Relaxed structures from a DFT study of C on Se's site in free-standing monolayer 2H-MoSe2

They can include metastable forms and reference structures, such as a clean host or a free molecule. Learned potentials proposed many of the starting structures, and made any amorphous part.

A slab (CMo36Se71, charge -2, net moment 2 μB), relaxed in r2SCAN+rVV10:
108
Lattice="19.822 0 0 -9.911 17.1663 0 0 0 19" pbc="T T F"
Se 0 1.907 7.692
Se 3.317 1.901 7.925
Se 16.506 1.901 7.925
Se -1.653 4.782 7.924
Se 1.655 4.783 7.923
Se -8.248 16.203 7.924
Se 8.248 16.202 7.923
Se 6.613 1.904 7.979
Se 9.911 1.907 7.997
Se 13.21 1.904 7.98
Se 4.958 4.769 7.973
Se 8.26 4.766 7.998
Se 11.563 4.766 7.998
Se 14.865 4.769 7.973
Se -3.303 7.635 7.98
Se 0 7.645 7.962
Se 3.304 7.634 7.98
Se 6.608 7.63 7.997
Se 9.911 7.629 8.003
Se 13.216 7.63 7.998
Se -4.956 10.491 7.997
Se -1.652 10.494 7.992
Se 1.653 10.495 7.991
Se 4.956 10.49 7.997
Se 8.258 10.489 7.997
Se 11.565 10.49 7.997
Se -6.603 13.348 7.979
Se -3.299 13.349 7.991
Se 3.3 13.348 7.991
Se 6.604 13.348 7.979
Se 9.911 13.349 7.972
Se 0 13.352 7.994
Se -4.942 16.205 7.963
Se -1.648 16.21 7.991
Se 1.649 16.21 7.992
Se 4.942 16.205 7.963
Mo -0.001 0.108 9.516
Mo -1.556 2.806 9.517
Mo 1.557 2.807 9.516
Mo 3.299 0.001 9.588
Mo 6.602 0 9.635
Mo 9.911 -0.001 9.649
Mo 13.221 -0.001 9.635
Mo 16.524 0 9.588
Mo 4.943 2.855 9.614
Mo 8.253 2.856 9.648
Mo 11.569 2.855 9.648
Mo 14.881 2.855 9.614
Mo -3.291 5.712 9.613
Mo 0.002 5.717 9.588
Mo 3.293 5.712 9.613
Mo 6.6 5.718 9.644
Mo 13.223 5.717 9.644
Mo -4.948 8.58 9.648
Mo -1.647 8.578 9.635
Mo 1.648 8.578 9.634
Mo 4.949 8.578 9.648
Mo -3.303 11.445 9.649
Mo 0.001 11.445 9.648
Mo 3.304 11.444 9.648
Mo -6.607 11.452 9.647
Mo 6.609 11.452 9.647
Mo 9.911 11.452 9.643
Mo -8.261 14.319 9.613
Mo -4.958 14.309 9.634
Mo -1.652 14.305 9.648
Mo 1.652 14.304 9.648
Mo 4.958 14.31 9.634
Mo 8.262 14.319 9.612
Mo 9.912 5.72 9.655
Mo 8.258 8.584 9.654
Mo 11.565 8.583 9.654
C -0.001 1.908 10.447
Se 3.215 1.911 11.227
Se 16.609 1.911 11.228
Se -1.61 4.689 11.228
Se 1.613 4.689 11.228
Se -8.308 16.287 11.227
Se 8.308 16.286 11.228
Se 6.578 1.906 11.289
Se 9.911 1.906 11.303
Se 13.245 1.905 11.288
Se 4.927 4.753 11.278
Se 8.25 4.763 11.302
Se 11.574 4.763 11.302
Se 14.895 4.752 11.278
Se -3.286 7.604 11.288
Se 0 7.597 11.276
Se 3.288 7.603 11.288
Se 6.6 7.623 11.303
Se 9.911 7.629 11.308
Se 13.224 7.623 11.302
Se -4.956 10.492 11.302
Se -1.65 10.48 11.298
Se 1.652 10.48 11.298
Se 4.956 10.491 11.301
Se 8.261 10.5 11.303
Se 11.563 10.501 11.302
Se -6.622 13.377 11.289
Se -3.311 13.358 11.298
Se 0 13.352 11.303
Se 3.312 13.356 11.298
Se 6.623 13.378 11.288
Se 9.911 13.384 11.277
Se -4.984 16.229 11.275
Se -1.661 16.215 11.298
Se 1.662 16.215 11.298
Se 4.984 16.228 11.276

A slab (CMo36Se71, charge -2), relaxed in HSE06:
108
Lattice="19.6876 0 0 -9.8438 17.05 0 0 0 19" pbc="T T F"
Se -0.001 1.895 7.687
Se 3.281 1.898 7.956
Se 6.563 1.89 7.999
Se 9.844 1.891 8.015
Se 13.124 1.89 7.999
Se 16.406 1.897 7.955
Se -1.643 4.735 7.955
Se 1.645 4.734 7.956
Se 4.93 4.74 7.99
Se 8.205 4.732 8.014
Se 11.483 4.732 8.014
Se 14.759 4.74 7.99
Se -3.278 7.58 7.999
Se 0.001 7.579 7.988
Se 3.278 7.58 7.999
Se 6.561 7.581 8.014
Se 9.844 7.577 8.019
Se 13.128 7.581 8.014
Se -4.919 10.421 8.015
Se -1.639 10.421 8.013
Se 1.639 10.421 8.013
Se 4.919 10.421 8.015
Se 8.199 10.419 8.014
Se 11.489 10.419 8.014
Se -6.558 13.262 7.999
Se -3.279 13.261 8.013
Se 0 13.261 8.016
Se 3.279 13.261 8.013
Se 6.559 13.262 7.999
Se 9.844 13.252 7.99
Se -8.207 16.101 7.956
Se -4.921 16.102 7.988
Se -1.64 16.1 8.013
Se 1.64 16.1 8.012
Se 4.921 16.102 7.988
Se 8.207 16.1 7.956
Mo 0 0.155 9.549
Mo -1.51 2.767 9.547
Mo 1.507 2.765 9.549
Mo 3.27 0.006 9.612
Mo 16.417 0.006 9.611
Mo 4.921 2.853 9.631
Mo 14.768 2.851 9.631
Mo 0.001 5.671 9.611
Mo 3.291 5.677 9.631
Mo 16.399 5.676 9.631
Mo 8.213 14.203 9.631
Mo 11.475 14.203 9.631
Mo 6.554 -0.002 9.651
Mo 8.198 2.835 9.66
Mo 11.49 2.835 9.659
Mo 6.561 5.682 9.655
Mo 9.844 5.68 9.664
Mo 13.128 5.682 9.655
Mo -4.913 8.523 9.66
Mo -1.635 8.518 9.651
Mo 1.636 8.518 9.651
Mo 4.914 8.523 9.66
Mo 8.2 8.526 9.664
Mo 11.488 8.526 9.664
Mo -6.559 11.374 9.66
Mo -3.279 11.367 9.663
Mo 0 11.367 9.663
Mo 3.28 11.367 9.663
Mo 6.56 11.374 9.66
Mo 9.844 11.368 9.655
Mo -4.925 14.216 9.651
Mo -1.641 14.208 9.663
Mo 1.641 14.208 9.663
Mo 4.925 14.216 9.651
Mo 0 17.048 9.663
Mo 3.29 17.048 9.651
C -0.001 1.895 10.52
Se 3.194 1.912 11.245
Se 16.494 1.911 11.245
Se -1.611 4.652 11.245
Se 1.613 4.652 11.245
Se -8.262 16.169 11.245
Se 8.262 16.169 11.244
Se 6.533 1.894 11.299
Se 9.844 1.893 11.309
Se 13.155 1.894 11.299
Se 4.905 4.726 11.29
Se 8.196 4.731 11.308
Se 11.492 4.731 11.308
Se 14.784 4.725 11.29
Se 0 7.537 11.288
Se -3.266 7.552 11.299
Se 3.267 7.553 11.299
Se 6.555 7.574 11.308
Se 9.844 7.577 11.311
Se 13.134 7.574 11.308
Se -4.92 10.42 11.309
Se -1.639 10.409 11.308
Se 1.639 10.409 11.308
Se 4.921 10.42 11.309
Se 8.202 10.428 11.308
Se 11.486 10.428 11.308
Se -6.577 13.286 11.299
Se -3.29 13.268 11.308
Se 0 13.261 11.313
Se 3.29 13.268 11.308
Se 6.577 13.286 11.299
Se 9.844 13.28 11.29
Se -4.957 16.123 11.288
Se -1.651 16.106 11.308
Se 1.651 16.106 11.307
Se 4.957 16.123 11.288

A slab (CMo36Se71, charge +1, net moment 1 μB), relaxed in HSE06:
108
Lattice="19.6876 0 0 -9.8438 17.05 0 0 0 19" pbc="T T F"
Se 0.001 1.903 7.753
Se -1.665 4.791 7.833
Se 1.664 4.786 7.837
Se -8.165 16.059 7.841
Se 8.17 16.063 7.847
Se 3.316 1.897 7.865
Se 6.578 1.897 7.924
Se 9.844 1.897 7.939
Se 13.11 1.898 7.925
Se 16.373 1.898 7.867
Se 4.934 4.742 7.917
Se 8.207 4.736 7.941
Se 11.478 4.736 7.94
Se 14.751 4.744 7.915
Se -3.294 7.597 7.916
Se 0.001 7.603 7.901
Se 3.294 7.596 7.917
Se 6.568 7.577 7.937
Se 9.843 7.573 7.942
Se 13.118 7.578 7.935
Se -4.923 10.418 7.931
Se -1.642 10.43 7.924
Se 1.644 10.43 7.925
Se 4.924 10.418 7.933
Se 8.202 10.408 7.934
Se 11.485 10.408 7.933
Se -6.553 13.241 7.916
Se 6.554 13.242 7.918
Se 9.844 13.238 7.906
Se -3.275 13.258 7.927
Se 0.001 13.265 7.932
Se 3.277 13.259 7.929
Se -4.898 16.092 7.903
Se -1.634 16.105 7.933
Se 1.637 16.105 7.934
Se 4.899 16.092 7.904
Mo -1.628 2.885 9.449
Mo 1.63 2.878 9.448
Mo 9.851 17.026 9.443
Mo -3.275 5.684 9.545
Mo -0.003 5.667 9.512
Mo 3.272 5.684 9.547
Mo -8.206 14.211 9.543
Mo 8.207 14.212 9.545
Mo -6.568 17.04 9.524
Mo 6.565 17.042 9.527
Mo 6.558 0.004 9.574
Mo 9.845 0.003 9.588
Mo 13.132 0.005 9.575
Mo 4.914 2.835 9.555
Mo 8.202 2.841 9.59
Mo 11.485 2.841 9.59
Mo 14.775 2.838 9.555
Mo 6.56 5.682 9.584
Mo 9.843 5.682 9.596
Mo 13.127 5.683 9.583
Mo -1.643 8.527 9.564
Mo 1.644 8.526 9.565
Mo 4.923 8.524 9.584
Mo 8.204 8.522 9.592
Mo 11.482 8.522 9.591
Mo 14.763 8.524 9.582
Mo -3.283 11.367 9.581
Mo 0 11.368 9.579
Mo 3.284 11.367 9.582
Mo 6.563 11.364 9.583
Mo 9.844 11.365 9.578
Mo 13.124 11.364 9.581
Mo -4.923 14.209 9.568
Mo -1.641 14.21 9.583
Mo 1.642 14.21 9.583
Mo 4.926 14.211 9.57
C -0.012 1.84 10.102
Se 3.206 1.895 11.155
Se 6.542 1.896 11.227
Se 9.844 1.894 11.243
Se 13.147 1.898 11.227
Se 16.482 1.898 11.157
Se -1.609 4.697 11.172
Se 1.606 4.693 11.169
Se 4.899 4.728 11.213
Se 8.196 4.734 11.243
Se 11.49 4.735 11.242
Se 14.787 4.731 11.213
Se 0 7.549 11.193
Se -3.272 7.566 11.216
Se 3.271 7.566 11.219
Se 6.558 7.574 11.24
Se 9.843 7.576 11.247
Se 13.129 7.575 11.239
Se -4.922 10.419 11.234
Se -1.64 10.413 11.227
Se 1.64 10.413 11.227
Se 4.922 10.419 11.236
Se 8.204 10.423 11.237
Se 11.483 10.423 11.236
Se -6.574 13.274 11.216
Se -3.288 13.265 11.229
Se 0 13.261 11.234
Se 3.289 13.265 11.23
Se 6.576 13.275 11.218
Se 9.845 13.275 11.208
Se -8.231 16.145 11.169
Se -4.944 16.111 11.207
Se -1.648 16.106 11.232
Se 1.65 16.107 11.233
Se 4.943 16.111 11.211
Se 8.236 16.148 11.167

A slab (CMo36Se71), relaxed in HSE06:
108
Lattice="19.6876 0 0 -9.8438 17.05 0 0 0 19" pbc="T T F"
Se 0 1.894 7.734
Se 3.322 1.886 7.875
Se 6.579 1.893 7.942
Se 13.109 1.893 7.942
Se 16.365 1.886 7.876
Se 4.93 4.741 7.937
Se 14.757 4.741 7.937
Se -1.654 4.776 7.876
Se 1.654 4.776 7.875
Se -3.288 7.593 7.942
Se 0 7.604 7.925
Se 3.288 7.593 7.942
Se -6.553 13.247 7.942
Se 6.553 13.247 7.942
Se 9.844 13.252 7.937
Se -8.175 16.072 7.875
Se -4.899 16.089 7.925
Se 4.899 16.089 7.925
Se 8.175 16.071 7.875
Se 9.844 1.895 7.96
Se 8.207 4.738 7.961
Se 11.481 4.738 7.961
Se 6.566 7.58 7.961
Se 9.844 7.578 7.967
Se 13.122 7.58 7.961
Se -4.923 10.419 7.96
Se -1.642 10.427 7.953
Se 1.642 10.427 7.953
Se 4.923 10.419 7.96
Se 8.203 10.415 7.961
Se 11.485 10.415 7.961
Se -3.275 13.256 7.953
Se 0 13.261 7.957
Se 3.275 13.256 7.953
Se -1.633 16.1 7.953
Se 1.633 16.1 7.953
Mo 0 0.025 9.463
Mo 3.281 0 9.542
Mo 16.407 0 9.542
Mo -1.619 2.829 9.463
Mo 1.619 2.829 9.463
Mo 0 5.683 9.542
Mo 6.563 0 9.592
Mo 9.844 0 9.608
Mo 13.125 0 9.592
Mo 4.914 2.832 9.569
Mo 8.201 2.841 9.608
Mo 11.487 2.841 9.608
Mo 14.774 2.832 9.569
Mo -3.269 5.681 9.569
Mo 3.269 5.681 9.569
Mo 6.559 5.681 9.604
Mo 9.844 5.682 9.615
Mo 13.129 5.681 9.604
Mo -4.92 8.523 9.608
Mo -1.64 8.525 9.592
Mo 1.641 8.525 9.592
Mo 4.92 8.523 9.608
Mo 8.202 8.525 9.615
Mo 11.485 8.525 9.615
Mo -6.563 11.369 9.608
Mo -3.281 11.367 9.608
Mo 0 11.367 9.606
Mo 3.281 11.367 9.608
Mo 6.564 11.369 9.608
Mo 9.844 11.371 9.604
Mo -8.199 14.22 9.569
Mo -4.921 14.208 9.592
Mo -1.641 14.208 9.606
Mo 1.641 14.208 9.606
Mo 4.922 14.208 9.592
Mo 8.199 14.22 9.569
C 0 1.894 10.206
Se 3.21 1.893 11.179
Se 6.54 1.893 11.242
Se 13.148 1.893 11.242
Se 16.477 1.892 11.179
Se -1.604 4.676 11.179
Se 1.603 4.675 11.179
Se 4.897 4.722 11.23
Se 14.791 4.722 11.23
Se -3.269 7.559 11.242
Se 0 7.553 11.225
Se 3.269 7.559 11.242
Se -6.573 13.281 11.242
Se 6.573 13.281 11.242
Se 9.844 13.29 11.23
Se -4.944 16.115 11.225
Se 4.944 16.115 11.225
Se -8.237 16.165 11.179
Se 8.237 16.165 11.179
Se 9.844 1.894 11.258
Se 8.195 4.733 11.26
Se 11.492 4.733 11.26
Se 6.556 7.572 11.26
Se 9.844 7.578 11.266
Se 13.131 7.572 11.26
Se -4.922 10.419 11.258
Se -1.639 10.412 11.253
Se 1.64 10.412 11.253
Se 4.922 10.419 11.258
Se 8.205 10.428 11.26
Se 11.483 10.428 11.26
Se -3.287 13.266 11.253
Se 0 13.261 11.257
Se 3.287 13.266 11.253
Se -1.648 16.105 11.253
Se 1.648 16.105 11.253

A slab (CMo36Se71, charge -1, net moment 1 μB), relaxed in HSE06:
108
Lattice="19.6876 0 0 -9.8438 17.05 0 0 0 19" pbc="T T F"
Se 0 1.894 7.709
Se 3.295 1.889 7.922
Se 16.393 1.889 7.922
Se -1.643 4.75 7.922
Se 1.643 4.75 7.922
Se -8.192 16.094 7.922
Se 8.192 16.093 7.922
Se 6.567 1.892 7.976
Se 9.844 1.894 7.991
Se 13.121 1.892 7.976
Se 4.925 4.738 7.968
Se 8.205 4.735 7.991
Se 11.484 4.735 7.991
Se 14.763 4.738 7.968
Se -3.281 7.583 7.976
Se 0 7.593 7.959
Se 3.282 7.583 7.976
Se 6.562 7.579 7.991
Se 9.844 7.578 7.997
Se 13.126 7.579 7.991
Se -4.921 10.419 7.991
Se -1.641 10.424 7.986
Se 1.641 10.424 7.986
Se 4.922 10.419 7.991
Se 8.202 10.419 7.991
Se 11.486 10.419 7.991
Se -6.558 13.258 7.976
Se -3.277 13.259 7.986
Se 0 13.261 7.989
Se 3.278 13.258 7.986
Se 6.558 13.258 7.976
Se 9.844 13.257 7.968
Se -4.909 16.095 7.959
Se -1.637 16.101 7.986
Se 1.637 16.1 7.986
Se 4.909 16.095 7.959
Mo 0 0.101 9.511
Mo -1.553 2.791 9.511
Mo 1.553 2.791 9.512
Mo 3.278 0.002 9.581
Mo 6.558 -0.001 9.625
Mo 9.844 -0.001 9.638
Mo 13.129 -0.001 9.625
Mo 16.41 0.002 9.581
Mo 4.909 2.84 9.604
Mo 8.198 2.839 9.637
Mo 11.49 2.839 9.637
Mo 14.779 2.839 9.604
Mo -3.273 5.673 9.604
Mo 0 5.679 9.581
Mo 3.273 5.673 9.604
Mo 6.558 5.68 9.633
Mo 9.844 5.68 9.643
Mo 13.131 5.68 9.633
Mo -4.916 8.521 9.637
Mo -1.637 8.522 9.625
Mo 1.638 8.522 9.625
Mo 4.917 8.521 9.637
Mo 8.201 8.526 9.643
Mo 11.487 8.526 9.643
Mo -6.563 11.373 9.637
Mo -3.28 11.367 9.638
Mo 0 11.366 9.637
Mo 3.28 11.367 9.638
Mo 6.563 11.373 9.637
Mo 9.844 11.373 9.633
Mo -8.208 14.22 9.604
Mo -4.923 14.213 9.625
Mo -1.641 14.208 9.637
Mo 1.641 14.208 9.637
Mo 4.923 14.212 9.625
Mo 8.208 14.22 9.604
C 0 1.895 10.443
Se 3.197 1.899 11.217
Se 16.492 1.898 11.216
Se -1.601 4.66 11.217
Se 1.602 4.661 11.217
Se -8.249 16.174 11.217
Se 8.249 16.174 11.217
Se 6.534 1.894 11.273
Se 9.844 1.894 11.286
Se 13.154 1.894 11.273
Se 4.897 4.721 11.264
Se 8.195 4.732 11.287
Se 11.493 4.732 11.287
Se 14.792 4.721 11.264
Se 0 7.547 11.261
Se -3.266 7.553 11.273
Se 3.266 7.553 11.273
Se 6.555 7.572 11.287
Se 9.844 7.578 11.291
Se 13.133 7.572 11.287
Se -4.921 10.419 11.286
Se -1.639 10.41 11.283
Se 1.64 10.41 11.283
Se 4.922 10.42 11.286
Se 8.204 10.429 11.287
Se 11.484 10.429 11.287
Se -6.576 13.286 11.273
Se -3.288 13.266 11.283
Se 0 13.261 11.287
Se 3.289 13.266 11.283
Se 6.576 13.286 11.273
Se 9.844 13.29 11.264
Se -4.948 16.118 11.261
Se -1.649 16.106 11.283
Se 1.649 16.106 11.283
Se 4.948 16.118 11.261

A slab (CMo36Se71, charge +1, net moment 1 μB), relaxed in rev-vdW-DF2:
108
Lattice="19.8217 0 0 -9.9108 17.1661 0 0 0 19" pbc="T T F"
Se 0 1.907 7.697
Se 3.332 1.9 7.874
Se 6.621 1.908 7.935
Se 9.911 1.907 7.949
Se 13.201 1.908 7.935
Se 16.49 1.9 7.875
Se -1.662 4.804 7.869
Se 1.662 4.803 7.869
Se 4.962 4.77 7.927
Se 14.859 4.77 7.927
Se -3.309 7.643 7.933
Se 3.309 7.644 7.933
Se 6.612 7.632 7.949
Se 13.21 7.632 7.949
Se 0 7.654 7.913
Se -4.957 10.488 7.948
Se -1.655 10.5 7.941
Se 1.655 10.499 7.941
Se 4.957 10.489 7.948
Se 8.257 10.488 7.949
Se 11.564 10.487 7.949
Se -6.6 13.341 7.933
Se -3.297 13.348 7.942
Se 3.297 13.349 7.942
Se 6.601 13.341 7.933
Se 9.911 13.343 7.926
Se 0 13.351 7.945
Se -8.232 16.19 7.874
Se -4.933 16.199 7.915
Se -1.646 16.212 7.943
Se 1.647 16.212 7.943
Se 4.933 16.199 7.915
Se 8.233 16.191 7.874
Se 8.261 4.77 7.95
Se 11.561 4.77 7.95
Se 9.911 7.627 7.955
Mo 0.001 0.043 9.487
Mo -1.609 2.845 9.485
Mo 1.609 2.844 9.484
Mo 3.308 0 9.561
Mo 6.604 0.001 9.607
Mo 9.911 -0.001 9.621
Mo 13.218 0.002 9.607
Mo 16.514 -0.001 9.562
Mo 4.941 2.849 9.585
Mo 14.881 2.849 9.585
Mo 8.258 2.861 9.622
Mo 11.563 2.861 9.622
Mo -3.292 5.717 9.582
Mo 0 5.721 9.556
Mo 3.291 5.717 9.583
Mo 6.602 5.721 9.617
Mo 9.911 5.72 9.628
Mo 13.22 5.721 9.617
Mo -4.954 8.58 9.62
Mo -1.649 8.585 9.605
Mo 1.649 8.585 9.605
Mo 4.954 8.58 9.62
Mo 8.261 8.584 9.627
Mo 11.561 8.584 9.627
Mo -6.606 11.448 9.62
Mo -3.306 11.445 9.62
Mo 0 11.443 9.618
Mo 3.306 11.445 9.62
Mo 6.606 11.448 9.62
Mo 9.911 11.448 9.616
Mo -8.26 14.32 9.584
Mo -4.955 14.305 9.606
Mo -1.65 14.307 9.619
Mo 1.65 14.306 9.619
Mo 4.956 14.305 9.607
Mo 8.26 14.32 9.584
C -0.001 1.896 10.278
Se 3.225 1.906 11.218
Se 16.597 1.906 11.219
Se -1.614 4.71 11.218
Se 1.614 4.709 11.218
Se -8.291 16.276 11.22
Se 8.291 16.277 11.22
Se 6.585 1.908 11.28
Se 9.911 1.906 11.297
Se 13.237 1.908 11.28
Se 4.93 4.753 11.268
Se 8.25 4.767 11.297
Se 11.572 4.766 11.297
Se 14.892 4.754 11.268
Se -3.289 7.611 11.277
Se 0 7.604 11.264
Se 3.289 7.611 11.277
Se 6.602 7.625 11.297
Se 9.911 7.628 11.303
Se 13.22 7.625 11.296
Se -4.956 10.489 11.295
Se -1.652 10.485 11.289
Se 1.652 10.485 11.289
Se 4.955 10.489 11.295
Se 8.259 10.499 11.296
Se 11.563 10.499 11.296
Se 0 13.35 11.294
Se -6.619 13.373 11.279
Se -3.308 13.356 11.29
Se 3.308 13.357 11.29
Se 6.62 13.372 11.279
Se 9.911 13.378 11.269
Se -4.974 16.222 11.268
Se -1.66 16.216 11.29
Se 1.66 16.216 11.29
Se 4.974 16.222 11.268

A slab (CMo36Se71), relaxed in rev-vdW-DF2:
108
Lattice="19.8217 0 0 -9.9108 17.1661 0 0 0 19" pbc="T T F"
Se 0 1.907 7.696
Se 3.336 1.897 7.879
Se 6.621 1.905 7.938
Se 13.201 1.905 7.938
Se 16.486 1.897 7.878
Se -1.659 4.801 7.878
Se 1.659 4.801 7.879
Se 4.961 4.771 7.932
Se 14.861 4.771 7.932
Se -3.309 7.642 7.938
Se 3.309 7.642 7.938
Se 0 7.656 7.919
Se -1.653 10.498 7.947
Se 1.653 10.498 7.947
Se -6.599 13.34 7.938
Se -3.298 13.346 7.947
Se 3.298 13.346 7.947
Se 6.598 13.34 7.938
Se 9.911 13.345 7.932
Se -8.234 16.189 7.879
Se -4.933 16.199 7.92
Se -1.645 16.21 7.947
Se 1.644 16.21 7.947
Se 4.932 16.199 7.919
Se 8.234 16.189 7.879
Se 9.911 1.909 7.954
Se 8.262 4.77 7.955
Se 11.56 4.77 7.955
Se 6.61 7.631 7.955
Se 9.911 7.629 7.961
Se 13.212 7.631 7.955
Se -4.957 10.49 7.954
Se 4.957 10.49 7.954
Se 8.259 10.488 7.955
Se 11.563 10.488 7.955
Se 0 13.351 7.951
Mo 0 0.05 9.488
Mo -1.608 2.836 9.488
Mo 1.608 2.836 9.489
Mo 6.607 -0.001 9.61
Mo 9.911 0 9.624
Mo 13.215 -0.001 9.61
Mo 4.945 2.852 9.588
Mo 8.256 2.861 9.624
Mo 11.566 2.86 9.624
Mo 14.877 2.852 9.587
Mo -3.29 5.717 9.587
Mo 0 5.726 9.563
Mo 3.29 5.718 9.587
Mo 6.602 5.719 9.621
Mo 9.911 5.721 9.631
Mo 13.219 5.719 9.621
Mo -4.953 8.58 9.624
Mo -1.651 8.584 9.61
Mo 1.651 8.583 9.61
Mo 4.953 8.58 9.624
Mo 8.258 8.584 9.631
Mo 11.564 8.584 9.631
Mo -6.608 11.447 9.624
Mo -3.304 11.444 9.624
Mo 0 11.444 9.623
Mo 3.304 11.444 9.624
Mo 6.608 11.447 9.624
Mo 9.911 11.45 9.621
Mo -8.256 14.319 9.588
Mo -4.954 14.306 9.61
Mo -1.652 14.305 9.623
Mo 1.652 14.305 9.623
Mo 4.954 14.306 9.61
Mo 8.256 14.319 9.587
Mo -6.604 17.164 9.563
Mo 6.604 17.164 9.563
C 0 1.907 10.289
Se 3.23 1.904 11.219
Se 16.592 1.904 11.219
Se -1.612 4.706 11.219
Se 1.612 4.707 11.219
Se -8.293 16.278 11.219
Se 8.293 16.278 11.219
Se 6.584 1.906 11.282
Se 9.911 1.907 11.297
Se 13.238 1.906 11.282
Se 4.929 4.753 11.271
Se 8.251 4.766 11.299
Se 11.571 4.766 11.299
Se 14.892 4.753 11.27
Se -3.291 7.61 11.281
Se 0 7.608 11.268
Se 3.291 7.61 11.282
Se 6.601 7.624 11.299
Se 9.911 7.629 11.304
Se 13.221 7.624 11.299
Se -4.955 10.49 11.297
Se -1.651 10.484 11.292
Se 1.651 10.484 11.292
Se 4.955 10.49 11.297
Se 8.261 10.499 11.299
Se 11.561 10.499 11.299
Se -6.617 13.372 11.282
Se -3.309 13.356 11.292
Se 0 13.351 11.296
Se 3.309 13.356 11.292
Se 6.617 13.372 11.282
Se 9.911 13.381 11.271
Se -4.974 16.223 11.269
Se -1.658 16.215 11.292
Se 1.658 16.215 11.292
Se 4.974 16.223 11.268

A slab (CMo36Se71, charge -1, net moment 1 μB), relaxed in rev-vdW-DF2:
108
Lattice="19.8217 0 0 -9.9108 17.1661 0 0 0 19" pbc="T T F"
Se 0 1.907 7.679
Se 3.317 1.903 7.908
Se 16.505 1.902 7.908
Se -1.654 4.783 7.908
Se 1.654 4.783 7.908
Se 0 7.645 7.943
Se -8.248 16.203 7.908
Se -4.942 16.205 7.943
Se 4.942 16.205 7.943
Se 8.248 16.203 7.908
Se 6.613 1.904 7.96
Se 9.911 1.907 7.976
Se 13.209 1.904 7.96
Se 4.958 4.77 7.952
Se 8.26 4.767 7.976
Se 11.562 4.767 7.976
Se 14.863 4.77 7.952
Se -3.303 7.635 7.96
Se 3.303 7.635 7.96
Se 6.607 7.631 7.976
Se 9.911 7.629 7.982
Se 13.215 7.631 7.976
Se -4.955 10.491 7.975
Se -1.652 10.496 7.97
Se 1.652 10.495 7.97
Se 4.955 10.491 7.976
Se 8.257 10.49 7.976
Se 11.564 10.49 7.976
Se -6.602 13.348 7.96
Se -3.299 13.349 7.97
Se 3.299 13.349 7.97
Se 6.602 13.348 7.96
Se 9.911 13.348 7.952
Se 0 13.351 7.973
Se -1.647 16.21 7.97
Se 1.647 16.21 7.97
Mo 0 0.106 9.52
Mo -1.56 2.808 9.52
Mo 1.56 2.808 9.52
Mo 3.301 0.001 9.588
Mo 9.911 -0.002 9.645
Mo 16.52 0.001 9.588
Mo 4.944 2.858 9.612
Mo 8.254 2.857 9.644
Mo 11.568 2.857 9.644
Mo 14.878 2.858 9.612
Mo -3.295 5.713 9.612
Mo 0 5.72 9.588
Mo 3.296 5.713 9.612
Mo 6.601 5.719 9.641
Mo 13.22 5.719 9.641
Mo -4.949 8.58 9.644
Mo -1.648 8.581 9.632
Mo 1.648 8.581 9.632
Mo 4.949 8.58 9.644
Mo -3.302 11.445 9.645
Mo 0 11.444 9.644
Mo 3.302 11.445 9.645
Mo -6.607 11.451 9.644
Mo 6.606 11.451 9.644
Mo 9.911 11.451 9.64
Mo -8.262 14.316 9.612
Mo -4.955 14.31 9.632
Mo -1.652 14.305 9.644
Mo 1.652 14.305 9.644
Mo 4.955 14.31 9.632
Mo 8.262 14.316 9.612
Mo -3.308 17.164 9.632
Mo 3.308 17.164 9.632
Mo 9.911 5.719 9.65
Mo 8.257 8.584 9.65
Mo 11.565 8.584 9.65
C 0 1.907 10.448
Se 3.219 1.912 11.245
Se 16.603 1.912 11.245
Se -1.613 4.693 11.245
Se 1.613 4.693 11.245
Se -8.305 16.284 11.244
Se 8.305 16.284 11.244
Se 6.579 1.905 11.303
Se 9.911 1.906 11.316
Se 13.243 1.905 11.303
Se 4.93 4.754 11.294
Se 8.25 4.764 11.317
Se 11.572 4.764 11.317
Se 14.892 4.754 11.294
Se -3.288 7.606 11.303
Se 0 7.6 11.291
Se 3.288 7.606 11.303
Se 6.599 7.624 11.317
Se 9.911 7.629 11.321
Se 13.223 7.624 11.317
Se -4.955 10.491 11.316
Se -1.65 10.482 11.313
Se 1.65 10.482 11.313
Se 4.954 10.491 11.316
Se 8.26 10.5 11.317
Se 11.562 10.5 11.317
Se -6.62 13.377 11.303
Se -3.31 13.357 11.313
Se 0 13.351 11.317
Se 3.31 13.357 11.313
Se 6.62 13.377 11.303
Se 9.911 13.381 11.294
Se -4.981 16.227 11.291
Se -1.66 16.215 11.313
Se 1.66 16.215 11.313
Se 4.981 16.227 11.291
